Relaxed structures from a DFT study of interstitial H in amorphous In-Ga-Zn oxide (In:Ga:Zn = 5:1:3)

They can include metastable forms and reference structures, such as a clean host or a free molecule. Learned potentials proposed many of the starting structures, and made any amorphous part.

A periodic cell (Ga8HIn40O96Zn24, charge +1), relaxed in r2SCAN:
169
Lattice="12.9606 0 0 0 12.9606 0 0 0 12.9606" pbc="T T T"
O 10.524 2.2 0.087
In 6.57 4.077 0.429
O 2.066 4.737 0.427
In 2.282 6.903 0.39
O 4.343 10.439 0.442
Zn 7.924 11.757 0.425
In 11.568 0.358 0.619
Zn 11.232 3.916 0.71
O 4.737 5.104 0.85
O 6.674 7.712 0.802
Ga 3.664 3.533 0.897
O 8.859 9.951 0.857
O 0.598 0.912 0.967
O 10.542 5.765 1.038
Zn 1.253 11.878 1.068
O 6.343 12.771 1.148
O 5.346 2.527 1.34
O 9.811 12.337 1.305
O 11.614 9.001 1.571
Zn 2.977 9.53 1.627
O 0.732 6.749 1.83
Ga 10.373 10.528 1.931
Zn 4.765 11.729 1.923
Zn 11.739 7.014 1.982
O 3.535 7.576 2.012
O 2.944 12.692 1.973
O 12.424 3.655 2.167
O 7.289 4.945 2.241
In 1.14 4.713 2.321
In 5.451 6.469 2.278
In 7.84 8.804 2.391
Zn 1.822 1.339 2.461
O 2.745 3.103 2.507
Zn 9.22 5.48 2.459
O 1.429 10.423 2.544
Zn 9.41 0.661 2.677
In 6.064 1.243 2.812
O 11.864 11.294 2.842
O 11.243 1.291 2.989
O 4.008 10.27 3.247
O 8.029 1.811 3.305
O 8.805 7.11 3.415
O 9.456 9.828 3.427
In 12.751 9.43 3.487
H 6.377 11.427 3.531
Ga 11.57 2.982 3.634
O 6.251 7.88 3.628
O 6.886 10.574 3.647
Zn 7.317 3.683 3.708
O 10.086 4.113 3.81
O 5.284 12.614 3.785
In 2.639 7.196 3.861
O 11.73 7.448 3.92
In 2.573 11.733 3.896
O 1.078 0.423 4.063
O 4.481 5.722 4.099
O 1.776 5.324 4.168
In 3.882 3.727 4.301
In 11.783 12.657 4.339
O 5.697 2.7 4.382
O 9.655 12.63 4.495
In 5.233 9.432 4.671
O 1.123 8.284 4.794
In 10.046 8.257 4.825
O 12.678 2.948 5.118
In 8.541 10.971 5.061
Zn 8.496 1.074 5.171
In 7.458 6.843 5.151
O 11.464 9.85 5.323
O 7.485 4.726 5.362
O 2.384 2.889 5.455
O 3.773 8.111 5.459
Ga 0.846 1.495 5.589
O 8.095 8.912 5.572
Zn 12.639 7.138 5.665
In 9.61 4.489 5.77
O 3.252 12.172 5.788
In 5.29 12.561 5.886
In 1.093 4.509 5.97
O 7.403 12.636 5.989
O 12.364 0.311 6.203
O 9.459 6.613 6.199
In 4.414 6.194 6.331
O 8.611 2.512 6.361
O 12.243 5.442 6.447
O 5.565 10.459 6.493
O 1.145 10.59 6.527
O 4.589 4.119 6.595
In 6.47 3.134 6.661
In 2.066 8.606 6.745
O 2.339 6.245 6.831
O 6.205 7.067 6.812
Ga 12.396 10.012 6.887
O 5.17 1.375 7.053
Zn 3.468 2.461 7.122
O 1.778 1.276 7.206
Zn 7.261 9.49 7.208
O 12.919 8.267 7.4
O 8.82 10.716 7.37
In 2.007 12.156 7.543
O 9.969 4.328 7.798
Zn 8.077 12.455 7.856
Zn 11.664 0.006 7.985
O 1.141 4.05 8.194
O 11.57 10.966 8.205
In 12.007 4.496 8.347
In 9.575 6.472 8.339
In 9.257 2.402 8.435
O 3.058 9.087 8.462
O 9.729 0.35 8.617
In 4.771 10.304 8.59
O 7.107 2.798 8.709
O 10.368 8.373 8.676
Ga 9.973 10.149 8.689
O 3.651 12.068 8.821
O 11.883 2.46 8.915
In 2.334 5.714 8.872
O 6.5 9.16 8.899
O 6.5 12.206 8.936
In 6.289 7.126 8.952
In 5.001 0.735 9.107
In 1.132 1.999 9.081
O 4.394 6.265 9.105
O 0.513 12.858 9.057
O 3.425 2.18 9.211
O 7.853 5.812 9.254
In 12.332 8.01 9.55
O 11.252 6.011 9.603
O 1.256 7.147 9.864
In 7.439 4.008 10.422
O 9.701 10.635 10.427
O 9.415 2.9 10.492
In 2.378 8.783 10.533
O 0.45 9.815 10.508
Zn 9.857 12.554 10.539
O 2.729 4.847 10.75
O 4.188 9.933 10.713
Zn 3.857 3.205 10.772
Zn 6.92 11.9 10.782
In 0.142 11.866 10.853
In 11.501 2.497 11.024
Ga 4.461 5.947 10.989
O 0.764 2.45 11.11
O 6.118 7.206 11.142
O 5.209 0.14 11.213
O 5.429 4.373 11.158
O 11.516 0.333 11.298
Zn 1.069 4.334 11.72
O 9.108 7.64 11.74
O 11.994 7.758 11.656
In 3.805 11.682 11.745
O 8.361 12.871 11.741
In 10.687 6.205 11.805
O 3.655 7.381 11.847
Zn 8.849 9.563 11.795
O 12.014 4.462 11.892
O 6.989 10.343 11.916
O 1.934 12.401 11.932
Zn 8.829 1.762 12.117
O 7.082 2.499 12.128
O 8.04 5.109 12.248
In 5.409 8.962 12.22
Ga 7.563 6.87 12.261
Zn 1.767 1.359 12.407
O 3.443 2.321 12.473
Zn 5.703 1.219 12.75
In 12.733 9.3 12.743
O 1.815 8.936 12.883
O 12.555 11.379 12.936

A periodic cell (Ga8HIn40O96Zn24, charge +1), relaxed in HSE06:
169
Lattice="12.9606 0 0 0 12.9606 0 0 0 12.9606" pbc="T T T"
O 10.549 2.19 0.062
In 6.562 4.072 0.434
O 2.073 4.752 0.43
In 2.291 6.907 0.404
Zn 7.934 11.757 0.426
In 11.566 0.337 0.538
O 4.349 10.417 0.453
Zn 11.259 3.911 0.708
O 6.672 7.713 0.814
Ga 3.664 3.533 0.899
O 4.745 5.095 0.876
O 8.852 9.966 0.878
O 0.577 0.896 0.956
O 10.543 5.762 1.035
Zn 1.234 11.877 1.079
O 6.343 12.765 1.145
O 5.346 2.515 1.329
O 9.852 12.343 1.314
O 11.624 9.021 1.566
Zn 2.975 9.524 1.647
O 0.723 6.737 1.803
Ga 10.378 10.53 1.95
Zn 4.769 11.723 1.937
Zn 11.741 7.026 1.977
O 3.523 7.567 2.037
O 2.938 12.687 1.969
O 12.426 3.675 2.191
O 7.289 4.935 2.237
In 1.144 4.723 2.315
In 5.449 6.468 2.287
Zn 1.808 1.341 2.449
In 7.837 8.803 2.398
O 2.741 3.11 2.504
Zn 9.217 5.486 2.464
O 1.422 10.425 2.558
Zn 9.441 0.676 2.685
In 6.067 1.24 2.797
O 11.857 11.277 2.896
O 11.237 1.331 3.052
O 8.021 1.801 3.297
O 4.002 10.281 3.261
O 8.793 7.118 3.422
O 9.45 9.823 3.435
In 12.746 9.428 3.504
H 6.382 11.414 3.543
O 6.245 7.872 3.636
Ga 11.58 3.018 3.667
Zn 7.295 3.68 3.709
O 6.879 10.558 3.655
O 10.093 4.136 3.838
O 5.318 12.614 3.781
In 2.64 7.183 3.881
O 11.724 7.462 3.914
In 2.564 11.745 3.88
O 1.082 0.441 4.059
O 4.464 5.705 4.098
O 1.748 5.337 4.162
In 3.885 3.712 4.291
In 11.776 12.688 4.336
O 5.681 2.689 4.359
O 9.651 12.62 4.504
In 5.221 9.425 4.664
O 1.131 8.286 4.794
In 10.039 8.252 4.823
O 12.697 2.966 5.139
In 8.535 10.967 5.056
Zn 8.469 1.064 5.161
In 7.459 6.856 5.163
O 11.475 9.792 5.35
O 7.465 4.737 5.356
O 2.4 2.909 5.46
O 3.773 8.102 5.457
Ga 0.851 1.509 5.582
O 8.098 8.914 5.58
Zn 12.64 7.149 5.659
In 9.558 4.487 5.774
O 3.24 12.204 5.754
In 5.28 12.559 5.876
In 1.117 4.519 5.977
O 7.392 12.614 5.981
O 12.38 0.307 6.193
O 9.454 6.609 6.205
In 4.424 6.177 6.313
O 8.579 2.509 6.357
O 12.293 5.461 6.466
O 5.531 10.457 6.48
O 4.61 4.113 6.596
O 1.158 10.577 6.553
In 6.468 3.134 6.681
In 2.07 8.595 6.746
O 2.369 6.236 6.835
O 6.199 7.044 6.812
Ga 12.409 9.998 6.9
O 5.183 1.363 7.062
Zn 3.483 2.462 7.127
O 1.775 1.294 7.201
Zn 7.238 9.524 7.203
O 12.943 8.265 7.418
O 8.814 10.714 7.378
In 1.996 12.18 7.505
O 9.988 4.324 7.776
Zn 8.076 12.46 7.849
Zn 11.664 12.959 7.97
O 1.155 4.063 8.201
O 11.564 10.962 8.195
In 12.02 4.508 8.332
In 9.589 6.469 8.338
In 9.249 2.424 8.432
O 3.053 9.027 8.471
O 9.73 0.38 8.601
In 4.727 10.258 8.578
O 7.142 2.871 8.701
O 10.383 8.367 8.677
Ga 9.975 10.138 8.683
O 3.65 12.03 8.747
O 11.905 2.493 8.923
In 2.341 5.728 8.873
In 6.285 7.118 8.948
O 6.455 9.147 8.877
O 6.515 12.243 8.952
O 0.525 12.864 9.046
In 4.959 0.681 9.102
In 1.127 2.01 9.073
O 4.401 6.261 9.116
O 3.429 2.152 9.219
O 7.87 5.846 9.264
In 12.34 7.999 9.547
O 11.257 6.006 9.596
O 1.255 7.138 9.878
In 7.438 4.033 10.428
O 9.677 10.632 10.411
O 9.423 2.909 10.482
In 2.37 8.77 10.543
O 0.463 9.815 10.505
Zn 9.856 12.549 10.517
O 2.733 4.851 10.738
O 4.158 9.938 10.721
Zn 3.853 3.206 10.77
In 0.17 11.86 10.831
Zn 6.92 11.901 10.789
In 11.506 2.508 11.011
Ga 4.457 5.946 10.989
O 0.76 2.449 11.101
O 6.119 7.219 11.146
O 5.178 0.117 11.218
O 5.427 4.379 11.157
O 11.53 0.325 11.262
O 11.978 7.786 11.642
Zn 1.081 4.327 11.72
O 8.374 12.871 11.745
In 10.708 6.219 11.814
O 9.112 7.626 11.775
Zn 8.847 9.554 11.799
In 3.804 11.662 11.79
O 12.011 4.469 11.889
O 3.655 7.374 11.857
O 6.984 10.331 11.912
O 1.944 12.396 11.914
Zn 8.834 1.773 12.093
O 7.087 2.509 12.131
In 5.408 8.963 12.205
O 8.004 5.11 12.251
Ga 7.554 6.871 12.271
Zn 1.762 1.349 12.395
O 3.421 2.338 12.475
Zn 5.727 1.209 12.738
In 12.739 9.3 12.741
O 1.807 8.924 12.887
O 12.563 11.372 12.911

A periodic cell (Ga8HIn40O96Zn24, charge -1), relaxed in r2SCAN:
169
Lattice="12.9606 0 0 0 12.9606 0 0 0 12.9606" pbc="T T T"
O 10.479 2.21 0.12
In 6.557 4.042 0.441
O 2.044 4.785 0.45
In 2.257 6.947 0.411
Zn 7.969 11.733 0.4
In 11.477 0.309 0.618
Zn 11.197 3.92 0.745
O 4.53 10.338 0.665
O 6.704 7.691 0.822
O 8.994 9.89 0.831
O 0.467 0.994 0.862
Ga 3.634 3.529 0.895
O 4.732 5.078 0.856
O 10.51 5.794 1.066
O 6.413 12.739 1.196
O 5.32 2.486 1.329
Zn 0.894 11.844 1.316
O 9.66 12.378 1.291
O 11.719 9.055 1.61
O 2.77 12.63 1.601
Zn 3.055 9.521 1.736
O 0.668 6.785 1.806
Ga 10.437 10.56 1.905
Zn 11.686 7.057 2.01
O 3.517 7.535 2.05
O 12.389 3.703 2.205
Zn 1.754 1.355 2.285
In 1.109 4.763 2.336
O 7.286 4.912 2.257
In 5.448 6.435 2.268
Zn 5.43 11.281 2.256
In 7.881 8.798 2.376
O 11.933 11.663 2.37
O 2.709 3.103 2.488
Zn 9.199 5.482 2.496
O 1.5 10.413 2.58
Zn 9.398 0.68 2.707
In 5.997 1.183 2.823
O 11.189 1.325 3.094
O 7.962 1.769 3.336
O 6.868 10.452 3.327
O 8.838 7.143 3.45
O 4.032 10.18 3.387
In 12.931 9.336 3.455
O 9.588 9.869 3.458
O 6.237 7.759 3.636
Ga 11.554 3.003 3.678
Zn 7.275 3.628 3.713
In 2.801 11.908 3.707
O 10.065 4.142 3.84
O 4.941 12.697 3.769
O 1.146 0.483 3.943
In 2.76 7.169 3.971
O 11.735 7.541 3.959
O 4.487 5.68 4.132
O 1.768 5.336 4.178
In 3.861 3.702 4.283
In 11.829 12.541 4.284
O 5.652 2.657 4.384
O 9.645 12.572 4.492
In 5.374 9.371 4.731
O 1.204 8.217 4.863
In 10.001 8.288 4.894
In 8.333 10.991 4.852
O 12.14 10.529 4.962
O 12.709 2.988 5.115
Zn 8.527 1.029 5.192
In 7.415 6.806 5.16
O 7.429 4.678 5.357
Ga 0.879 1.508 5.506
O 2.39 2.904 5.456
O 7.81 8.986 5.489
O 3.869 8.066 5.57
Zn 12.639 7.138 5.684
O 3.115 12.286 5.719
In 9.54 4.475 5.792
In 5.161 12.558 5.911
O 7.302 12.619 5.909
In 1.091 4.514 5.988
O 12.415 0.352 6.13
O 9.327 6.583 6.23
H 10.689 9.034 6.334
O 8.613 2.478 6.366
O 12.222 5.438 6.445
In 4.441 6.138 6.435
O 5.487 10.495 6.53
O 4.591 4.076 6.635
In 6.459 3.08 6.687
Ga 12.43 10.03 6.725
O 2.348 6.217 6.872
O 6.243 6.998 6.881
In 2.128 8.555 6.854
O 1.26 10.46 6.871
O 5.162 1.353 7.122
Zn 3.467 2.448 7.147
O 1.748 1.356 7.202
Zn 7.189 9.546 7.236
O 12.888 8.264 7.353
O 8.742 10.708 7.383
In 1.936 12.24 7.485
O 9.936 4.347 7.811
Zn 7.993 12.437 7.818
Zn 11.618 12.944 7.859
O 11.524 10.956 8.027
O 1.114 4.075 8.22
In 11.982 4.519 8.347
In 9.547 6.483 8.361
O 9.692 0.337 8.548
In 9.287 2.402 8.452
O 3.216 8.888 8.585
Ga 9.971 10.143 8.621
O 3.648 12.069 8.621
O 7.155 2.843 8.706
In 4.734 10.326 8.711
O 10.317 8.363 8.802
O 11.806 2.501 8.922
In 2.315 5.729 8.92
In 6.274 7.137 8.993
O 6.464 9.175 8.95
O 6.464 12.236 8.991
O 0.398 12.904 8.978
In 1.063 2.015 9.07
O 4.42 6.169 9.115
In 4.885 0.669 9.209
O 3.387 2.174 9.245
O 7.851 5.843 9.335
In 12.327 8.046 9.529
O 11.248 6.018 9.613
O 1.247 7.186 9.876
In 7.436 4.011 10.435
O 9.779 10.636 10.387
O 9.398 2.904 10.514
O 0.437 9.818 10.464
Zn 9.835 12.556 10.475
In 2.388 8.84 10.585
Zn 3.832 3.202 10.793
O 2.716 4.859 10.786
In 0.151 11.894 10.778
Zn 6.833 11.889 10.841
O 4.106 10.121 10.896
Ga 4.447 5.934 11.016
O 0.713 2.503 11.081
In 11.476 2.505 11.055
O 5.418 4.359 11.189
O 6.101 7.215 11.173
O 5.124 0.047 11.338
O 11.465 0.352 11.287
O 2.002 12.56 11.528
O 9.108 7.622 11.738
O 11.997 7.764 11.66
O 8.342 12.866 11.688
Zn 1.053 4.336 11.758
In 10.693 6.213 11.809
Zn 8.931 9.56 11.756
O 11.985 4.474 11.936
O 3.646 7.382 11.858
O 7.057 10.318 11.941
Zn 8.821 1.735 12.12
O 7.073 2.475 12.135
In 5.415 8.999 12.199
Zn 1.702 1.324 12.346
O 8.013 5.098 12.274
Ga 7.562 6.867 12.279
In 3.685 11.762 12.315
O 3.346 2.357 12.476
In 12.754 9.312 12.704
Zn 5.754 1.159 12.782
O 12.583 11.376 12.792
O 1.845 8.989 12.891

A periodic cell (Ga8HIn40O96Zn24, charge -1), relaxed in HSE06:
169
Lattice="12.9606 0 0 0 12.9606 0 0 0 12.9606" pbc="T T T"
O 10.503 2.2 0.094
In 6.545 4.037 0.445
In 2.275 6.941 0.425
Zn 7.988 11.743 0.398
In 11.485 0.287 0.548
O 2.049 4.791 0.453
O 4.502 10.36 0.606
Zn 11.225 3.91 0.746
O 6.702 7.688 0.825
O 8.986 9.91 0.838
O 0.437 1.003 0.876
Ga 3.629 3.519 0.908
O 4.733 5.064 0.889
O 10.524 5.791 1.069
O 6.422 12.738 1.192
O 5.316 2.477 1.32
O 9.697 12.393 1.279
Zn 0.886 11.858 1.364
O 11.724 9.069 1.597
Zn 3.046 9.544 1.72
O 2.706 12.687 1.746
O 0.676 6.772 1.789
Ga 10.442 10.567 1.905
Zn 11.701 7.072 2.013
O 3.514 7.544 2.062
O 12.385 3.715 2.237
O 7.285 4.907 2.249
Zn 5.415 11.295 2.234
In 1.106 4.766 2.329
In 5.436 6.429 2.283
Zn 1.688 1.369 2.353
In 7.883 8.787 2.366
O 11.933 11.65 2.411
O 2.691 3.118 2.497
Zn 9.2 5.488 2.5
O 1.493 10.392 2.597
Zn 9.426 0.701 2.7
In 5.993 1.187 2.81
O 11.177 1.357 3.175
O 7.951 1.766 3.324
O 6.855 10.42 3.293
O 9.584 9.863 3.444
O 4.037 10.211 3.358
O 8.826 7.153 3.453
In 12.899 9.381 3.472
Ga 11.553 3.035 3.72
Zn 7.247 3.63 3.709
O 6.225 7.737 3.65
In 2.798 11.924 3.735
O 4.981 12.699 3.774
O 10.063 4.165 3.874
O 1.097 0.496 4.016
In 2.712 7.174 3.953
O 11.725 7.578 3.954
O 4.439 5.662 4.122
O 1.72 5.362 4.171
In 3.843 3.683 4.276
In 11.809 12.559 4.309
O 5.626 2.66 4.356
O 9.62 12.562 4.466
In 5.348 9.365 4.694
In 8.309 10.989 4.791
O 1.187 8.239 4.861
In 9.987 8.3 4.89
O 12.12 10.549 4.997
Zn 8.503 1.025 5.172
O 12.701 3.03 5.159
In 7.418 6.819 5.171
O 7.401 4.686 5.352
O 2.385 2.936 5.481
O 3.844 8.068 5.527
O 7.826 8.997 5.47
Ga 0.826 1.531 5.551
Zn 12.612 7.177 5.694
O 3.149 12.293 5.727
In 9.482 4.467 5.803
In 5.188 12.556 5.891
O 7.315 12.584 5.9
In 1.101 4.545 5.995
O 12.349 0.395 6.154
O 9.305 6.567 6.247
H 10.699 8.96 6.343
O 8.564 2.47 6.37
In 4.434 6.132 6.363
O 12.271 5.484 6.493
O 5.476 10.482 6.491
O 4.606 4.083 6.648
In 6.448 3.092 6.705
Ga 12.461 10.066 6.747
In 2.12 8.561 6.826
O 2.373 6.219 6.869
O 6.212 6.986 6.862
O 1.29 10.489 6.856
O 5.172 1.347 7.106
Zn 3.47 2.455 7.15
O 1.741 1.353 7.208
Zn 7.192 9.568 7.213
O 12.906 8.305 7.366
O 8.757 10.683 7.419
In 1.976 12.251 7.492
O 9.959 4.322 7.791
Zn 8.029 12.424 7.804
Zn 11.626 12.946 7.89
O 11.533 10.954 8.051
O 1.131 4.078 8.229
In 11.998 4.516 8.343
In 9.566 6.467 8.365
In 9.262 2.413 8.453
O 9.695 0.364 8.554
O 3.178 8.875 8.561
Ga 9.989 10.12 8.636
O 3.666 12.036 8.646
O 7.157 2.88 8.712
In 4.708 10.273 8.653
O 10.341 8.342 8.807
O 11.844 2.517 8.942
In 2.333 5.728 8.909
O 6.43 9.149 8.903
In 6.268 7.117 8.973
O 6.497 12.26 8.975
O 0.438 12.897 8.996
In 1.071 2.019 9.078
O 4.419 6.183 9.137
In 4.907 0.65 9.176
O 3.413 2.144 9.245
O 7.858 5.851 9.322
In 12.341 8.037 9.526
O 11.253 6.001 9.613
O 1.245 7.164 9.868
In 7.432 4.024 10.445
O 9.777 10.623 10.393
O 9.405 2.908 10.502
O 0.464 9.814 10.467
Zn 9.845 12.543 10.468
In 2.385 8.796 10.575
Zn 3.827 3.194 10.794
O 2.72 4.854 10.769
O 4.121 10.049 10.843
In 0.181 11.88 10.783
Zn 6.869 11.879 10.813
In 11.486 2.507 11.048
Ga 4.448 5.926 11.016
O 0.723 2.481 11.089
O 5.417 4.356 11.193
O 6.114 7.22 11.166
O 5.145 0.047 11.306
O 11.486 0.34 11.262
O 11.997 7.789 11.648
O 2.007 12.529 11.589
O 8.358 12.865 11.686
Zn 1.072 4.316 11.758
In 10.729 6.223 11.82
O 9.121 7.598 11.771
Zn 8.931 9.542 11.765
O 11.991 4.473 11.935
O 3.655 7.364 11.869
O 7.05 10.305 11.922
Zn 8.827 1.746 12.1
O 7.079 2.481 12.145
In 3.736 11.697 12.147
In 5.428 8.982 12.192
O 7.98 5.09 12.275
Ga 7.561 6.859 12.28
Zn 1.708 1.309 12.384
O 3.336 2.365 12.483
In 12.772 9.313 12.708
Zn 5.773 1.145 12.774
O 12.596 11.371 12.796
O 1.845 8.96 12.873

A periodic cell (Ga8HIn40O96Zn24, charge +1), relaxed in r2SCAN:
169
Lattice="12.9606 0 0 0 12.9606 0 0 0 12.9606" pbc="T T T"
O 10.53 2.202 0.098
In 6.562 4.081 0.42
O 2.067 4.751 0.446
In 2.291 6.927 0.392
Zn 7.999 11.744 0.388
In 11.583 0.357 0.61
O 4.5 10.396 0.584
Zn 11.235 3.92 0.728
O 6.676 7.688 0.794
O 8.896 9.931 0.818
Ga 3.643 3.531 0.917
O 4.729 5.093 0.851
O 0.597 0.925 0.996
O 10.536 5.766 1.041
Zn 1.275 11.92 1.118
O 6.454 12.76 1.186
O 5.344 2.514 1.318
O 9.834 12.333 1.279
O 11.622 9.003 1.557
Zn 3.03 9.555 1.678
O 0.697 6.772 1.769
Ga 10.386 10.519 1.899
Zn 11.717 7.026 1.988
O 3.524 7.581 2.035
O 12.43 3.632 2.182
O 7.285 4.936 2.243
Zn 5.383 11.295 2.179
O 2.914 12.784 2.207
In 1.119 4.747 2.33
In 5.418 6.426 2.295
In 7.815 8.786 2.367
O 2.726 3.134 2.54
Zn 9.207 5.51 2.459
O 1.408 10.403 2.5
Zn 9.436 0.656 2.646
Zn 1.74 1.373 2.56
In 6.183 1.281 2.747
O 11.861 11.299 2.835
O 11.238 1.282 3.04
H 4.123 0.008 3.156
O 8.098 1.839 3.297
O 6.76 10.453 3.344
O 8.81 7.135 3.427
O 9.452 9.842 3.392
O 3.958 10.282 3.358
In 12.725 9.423 3.475
Ga 11.559 2.98 3.651
Zn 7.403 3.702 3.733
O 6.212 7.761 3.665
O 4.998 12.857 3.694
O 10.085 4.135 3.82
In 2.618 7.195 3.883
O 11.694 7.482 3.925
In 2.399 11.636 3.965
O 0.956 0.4 4.123
O 4.349 5.669 4.089
O 1.527 5.453 4.197
In 3.932 3.639 4.32
O 5.776 2.688 4.372
O 9.581 12.593 4.447
In 11.714 12.604 4.384
In 5.267 9.378 4.668
O 1.12 8.336 4.79
In 10.021 8.34 4.846
In 8.288 10.995 4.798
Zn 8.536 1.072 5.18
O 12.635 2.959 5.162
In 7.47 6.842 5.167
O 11.481 9.895 5.312
O 2.368 2.908 5.45
O 7.535 4.728 5.39
O 3.768 8.093 5.479
O 8.002 8.977 5.512
Ga 0.752 1.484 5.63
Zn 12.653 7.122 5.624
In 9.677 4.551 5.787
O 3.179 12.241 5.768
In 5.197 12.567 5.885
O 7.301 12.634 5.86
In 1.072 4.508 5.985
O 12.274 0.316 6.244
O 9.451 6.685 6.221
In 4.397 6.168 6.319
O 8.63 2.495 6.369
O 12.198 5.45 6.454
O 5.536 10.483 6.46
O 1.152 10.608 6.508
O 4.609 4.096 6.576
In 6.497 3.125 6.662
O 2.327 6.242 6.844
O 6.188 7.043 6.806
In 2.072 8.608 6.76
Ga 12.403 10.014 6.881
O 5.16 1.381 7.047
Zn 3.452 2.462 7.124
O 1.732 1.303 7.214
Zn 7.259 9.56 7.199
O 12.933 8.273 7.396
O 8.816 10.728 7.37
In 1.983 12.177 7.553
O 9.953 4.353 7.818
Zn 8.064 12.454 7.773
Zn 11.644 12.948 8.03
O 1.127 4.07 8.212
O 11.589 10.954 8.216
In 9.269 2.405 8.439
In 11.996 4.515 8.366
In 9.573 6.501 8.369
O 3.055 9.114 8.487
O 9.708 0.347 8.607
In 4.764 10.325 8.618
O 7.112 2.794 8.713
O 10.38 8.393 8.681
Ga 9.966 10.169 8.68
O 3.682 12.097 8.73
O 11.875 2.476 8.931
In 2.32 5.738 8.889
In 6.278 7.131 8.93
O 6.479 9.171 8.876
O 6.517 12.24 8.914
In 5.004 0.745 9.119
In 1.123 2.019 9.099
O 4.388 6.264 9.105
O 0.531 12.866 9.092
O 3.421 2.185 9.214
O 7.844 5.822 9.251
O 11.261 6.033 9.619
In 12.342 8.046 9.556
O 1.266 7.183 9.886
In 7.443 4.014 10.417
O 9.713 10.643 10.424
O 9.421 2.91 10.494
O 0.468 9.84 10.526
Zn 9.872 12.558 10.528
In 2.393 8.822 10.562
Zn 3.85 3.21 10.781
O 2.725 4.856 10.758
O 4.185 9.998 10.778
Zn 6.946 11.888 10.751
In 0.192 11.885 10.898
In 11.504 2.508 11.04
Ga 4.464 5.948 10.985
O 0.766 2.446 11.133
O 6.13 7.202 11.123
O 5.225 0.119 11.235
O 5.43 4.372 11.158
O 11.53 0.341 11.295
Zn 1.076 4.334 11.743
O 9.117 7.622 11.713
O 12 7.793 11.662
O 8.371 12.881 11.719
In 10.718 6.221 11.813
Zn 8.881 9.548 11.779
O 12.023 4.468 11.909
O 3.676 7.387 11.853
O 7.008 10.336 11.89
In 3.892 11.68 11.97
O 1.994 12.381 12.045
Zn 8.842 1.766 12.112
O 7.094 2.497 12.132
O 8.036 5.099 12.246
Ga 7.573 6.86 12.249
In 5.439 8.942 12.212
Zn 1.771 1.364 12.442
O 3.427 2.338 12.48
Zn 5.751 1.198 12.752
In 12.776 9.313 12.759
O 1.869 8.981 12.886
O 12.571 11.393 12.949
